Relaxed structures: I4/mmm Ca2ZnN2(001) on F-43m ZnTe(110)

6 cells of Ca2ZnN2(001) on 3 of ZnTe(110), with [010] along [1-1-2]; the film is strained by +4.6% and −1.4% in the plane and −0.6% along its normal. The learned potential PET-MAD placed the film on the substrate, for up to three pairs of terminations. DFT then relaxed up to 6 Å on each side of the interface, with the rest of the substrate held and the rest of the film rigid, and the same atoms of each slab alone.

The interface (48 Ca, 48 N, 27 Te and 51 Zn atoms), relaxed in r2SCAN+rVV10:
174
Lattice="4.303 6.0853 0 -8.606 6.0853 0 0 0 56" pbc="T T F"
Te -2.155 4.4 6.716
Te 2.148 4.4 6.716
Te -2.155 10.485 6.716
Zn -4.308 5.62 7.444
Zn -0.005 5.62 7.444
Zn -4.308 11.705 7.444
Zn -2.153 3.059 8.976
Zn 2.15 3.059 8.976
Zn -2.153 9.144 8.976
Te -0.003 1.528 9.081
Te -4.306 7.613 9.081
Te -0.003 7.614 9.081
Te -2.151 4.547 11.185
Te 2.152 4.547 11.185
Zn -4.302 6.075 11.228
Zn 0.001 6.075 11.228
Te -2.151 10.633 11.185
Zn -4.302 12.16 11.228
Te 0 1.521 13.351
Zn -2.151 3.043 13.351
Zn 2.151 3.043 13.351
Te -4.303 7.607 13.351
Te 0 7.607 13.351
Zn -2.151 9.128 13.351
Zn 0 0 15.502
Te -6.454 4.564 15.502
Te -2.151 4.564 15.502
Te 2.151 4.564 15.502
Zn -4.303 6.085 15.502
Zn 0 6.085 15.502
Te 0 1.521 17.654
Zn -2.151 3.043 17.654
Zn 2.151 3.043 17.654
Te -4.303 7.607 17.654
Te 0 7.607 17.654
Zn -2.151 9.128 17.654
Te -6.443 4.587 19.744
Te -2.154 4.547 19.777
Te 2.157 4.63 19.751
Zn -4.294 6.089 19.781
Zn 0.028 0.042 19.869
Zn -0.021 6.118 19.874
Zn -2.175 2.852 21.771
Zn -2.081 9.1 21.814
Zn 2.084 3.201 21.92
Te -4.33 7.724 21.866
Te 0.069 1.52 22.091
Te -0.04 7.494 22.15
Zn -4.256 5.681 23.391
Te -2.148 4.352 23.918
Te -2.164 10.608 23.949
Te 2.24 4.706 24.043
Zn -8.393 6.35 24.518
Zn -0.135 5.944 24.636
Ca 2.141 7.22 26.327
N 0.237 0.723 26.398
Ca 0.294 3.416 26.363
Ca -1.143 8.682 26.356
N -0.133 6.427 26.518
Ca -5.744 7.091 26.48
Ca -4.195 10.109 26.503
Ca -2.841 5.394 26.729
N -3.304 7.879 26.803
N -5.159 4.854 27.007
N -1.879 3.234 27.143
N -6.213 9.279 27.184
Zn 0.256 0.873 28.324
Zn -0.309 6.117 28.376
Zn -3.366 7.95 28.635
Zn -2.464 3.014 28.808
Zn 2.36 3.794 28.842
Zn -5.425 4.914 28.767
N 0.218 0.926 30.168
N -0.486 5.998 30.202
N -3.393 8.015 30.456
N -2.702 2.944 30.584
Ca -0.125 3.479 30.614
N 2.351 4.04 30.61
N -5.553 4.979 30.564
Ca 2.027 6.498 30.629
Ca -5.878 7.484 30.648
Ca -3.015 5.488 30.675
Ca -0.846 8.534 30.655
Ca -3.722 10.552 30.656
Ca 0.217 0.924 32.831
Ca -2.651 2.952 32.831
Ca 2.369 3.966 32.831
Ca -5.52 4.981 32.831
Ca -0.5 5.995 32.831
Ca -3.368 8.023 32.831
N -0.14 3.459 33.035
N -3.009 5.487 33.035
N 2.011 6.501 33.035
N -5.878 7.516 33.035
N -0.857 8.53 33.035
N -3.726 10.558 33.035
Zn -0.141 3.458 34.861
Zn -3.01 5.487 34.861
Zn 2.01 6.501 34.861
Zn -5.879 7.515 34.861
Zn -0.859 8.529 34.861
Zn -3.727 10.558 34.861
N -0.141 3.46 36.687
N -3.01 5.488 36.687
N 2.01 6.502 36.687
N -5.878 7.516 36.687
N -0.858 8.531 36.687
N -3.727 10.559 36.687
Ca 0.217 0.924 36.89
Ca -2.651 2.952 36.89
Ca 2.369 3.966 36.89
Ca -5.52 4.981 36.89
Ca -0.5 5.995 36.89
Ca -3.368 8.023 36.89
Ca -0.141 3.459 39.06
Ca -3.01 5.488 39.06
Ca 2.01 6.502 39.06
Ca -5.878 7.516 39.06
Ca -0.858 8.53 39.06
Ca -3.727 10.559 39.06
N 0.218 0.923 39.264
N -2.65 2.952 39.264
N 2.37 3.966 39.264
N -5.519 4.98 39.264
N -0.499 5.994 39.264
N -3.368 8.023 39.264
Zn 0.217 0.922 41.089
Zn -2.652 2.951 41.089
Zn 2.369 3.965 41.089
Zn -5.52 4.979 41.089
Zn -0.5 5.994 41.089
Zn -3.369 8.022 41.089
N 0.217 0.924 42.915
N -2.651 2.952 42.915
N 2.369 3.967 42.915
N -5.52 4.981 42.915
N -0.5 5.995 42.915
N -3.368 8.024 42.915
Ca -0.141 3.459 43.119
Ca -3.01 5.488 43.119
Ca 2.01 6.502 43.119
Ca -5.879 7.516 43.119
Ca -0.858 8.53 43.119
Ca -3.727 10.559 43.119
Ca 0.216 0.925 45.269
Ca -2.652 2.953 45.269
Ca 2.368 3.967 45.269
Ca -5.521 4.981 45.269
Ca -0.501 5.996 45.269
Ca -3.369 8.024 45.269
N -0.137 3.458 45.466
N -3.006 5.486 45.466
N 2.014 6.501 45.466
N -5.875 7.515 45.466
N -0.855 8.529 45.466
N -3.723 10.557 45.466
Zn -0.138 3.463 47.286
Zn -3.007 5.491 47.286
Zn 2.013 6.506 47.286
Zn -5.875 7.52 47.286
Zn -0.855 8.534 47.286
Zn -3.724 10.562 47.286
N -0.137 3.467 49.111
N -3.006 5.495 49.111
N 2.014 6.509 49.111
N -5.874 7.523 49.111
N -0.854 8.538 49.111
N -3.723 10.566 49.111
Ca 0.222 0.931 49.333
Ca -2.647 2.96 49.333
Ca 2.373 3.974 49.333
Ca -5.516 4.988 49.333
Ca -0.496 6.002 49.333
Ca -3.364 8.031 49.333

The strained slab of I4/mmm Ca2ZnN2(001) alone (48 Ca, 48 N and 24 Zn atoms), relaxed in r2SCAN+rVV10:
120
Lattice="4.303 6.0853 0 -8.606 6.0853 0 0 0 35.84" pbc="T T F"
Ca -0.156 3.464 6.578
Ca -3.024 5.492 6.578
Ca 1.996 6.506 6.578
Ca -5.893 7.52 6.578
Ca -0.873 8.535 6.578
Ca -3.741 10.563 6.578
N 0.203 0.929 6.771
N -2.666 2.957 6.771
N 2.354 3.971 6.771
N -5.535 4.986 6.771
N -0.515 6 6.771
N -3.383 8.028 6.771
Zn 0.203 0.926 8.595
Zn -2.666 2.954 8.595
Zn 2.354 3.969 8.595
Zn -5.534 4.983 8.595
Zn -0.514 5.997 8.595
Zn -3.383 8.025 8.595
N 0.203 0.923 10.415
N -2.666 2.952 10.415
N 2.354 3.966 10.415
N -5.534 4.98 10.415
N -0.514 5.994 10.415
N -3.383 8.023 10.415
Ca -0.156 3.459 10.622
Ca -3.024 5.488 10.622
Ca 1.996 6.502 10.622
Ca -5.893 7.516 10.622
Ca -0.873 8.531 10.622
Ca -3.742 10.559 10.622
Ca 0.202 0.924 12.776
Ca -2.666 2.952 12.776
Ca 2.354 3.966 12.776
Ca -5.535 4.98 12.776
Ca -0.515 5.995 12.776
Ca -3.383 8.023 12.776
N -0.155 3.458 12.98
N -3.024 5.487 12.98
N 1.996 6.501 12.98
N -5.893 7.515 12.98
N -0.872 8.53 12.98
N -3.741 10.558 12.98
Zn -0.156 3.458 14.806
Zn -3.025 5.486 14.806
Zn 1.995 6.5 14.806
Zn -5.894 7.515 14.806
Zn -0.874 8.529 14.806
Zn -3.742 10.557 14.806
N -0.156 3.459 16.632
N -3.025 5.488 16.632
N 1.995 6.502 16.632
N -5.893 7.516 16.632
N -0.873 8.53 16.632
N -3.742 10.559 16.632
Ca 0.202 0.923 16.836
Ca -2.666 2.952 16.836
Ca 2.354 3.966 16.836
Ca -5.535 4.98 16.836
Ca -0.515 5.995 16.836
Ca -3.383 8.023 16.836
Ca -0.156 3.459 19.005
Ca -3.025 5.488 19.005
Ca 1.995 6.502 19.005
Ca -5.893 7.516 19.005
Ca -0.873 8.53 19.005
Ca -3.742 10.559 19.005
N 0.203 0.923 19.209
N -2.665 2.951 19.209
N 2.355 3.966 19.209
N -5.534 4.98 19.209
N -0.514 5.994 19.209
N -3.382 8.023 19.209
Zn 0.202 0.922 21.035
Zn -2.667 2.951 21.035
Zn 2.354 3.965 21.035
Zn -5.535 4.979 21.035
Zn -0.515 5.993 21.035
Zn -3.384 8.022 21.035
N 0.203 0.924 22.861
N -2.666 2.952 22.861
N 2.354 3.966 22.861
N -5.535 4.981 22.861
N -0.515 5.995 22.861
N -3.383 8.023 22.861
Ca -0.156 3.459 23.065
Ca -3.025 5.487 23.065
Ca 1.995 6.502 23.065
Ca -5.894 7.516 23.065
Ca -0.873 8.53 23.065
Ca -3.742 10.559 23.065
Ca 0.201 0.924 25.214
Ca -2.667 2.953 25.214
Ca 2.353 3.967 25.214
Ca -5.536 4.981 25.214
Ca -0.516 5.995 25.214
Ca -3.384 8.024 25.214
N -0.152 3.458 25.411
N -3.021 5.486 25.411
N 1.999 6.5 25.411
N -5.89 7.515 25.411
N -0.87 8.529 25.411
N -3.738 10.557 25.411
Zn -0.153 3.463 27.231
Zn -3.022 5.491 27.231
Zn 1.998 6.505 27.231
Zn -5.89 7.52 27.231
Zn -0.87 8.534 27.231
Zn -3.739 10.562 27.231
N -0.152 3.466 29.057
N -3.021 5.495 29.057
N 1.999 6.509 29.057
N -5.889 7.523 29.057
N -0.869 8.537 29.057
N -3.738 10.566 29.057
Ca 0.207 0.931 29.278
Ca -2.662 2.96 29.278
Ca 2.358 3.974 29.278
Ca -5.531 4.988 29.278
Ca -0.511 6.002 29.278
Ca -3.379 8.031 29.278
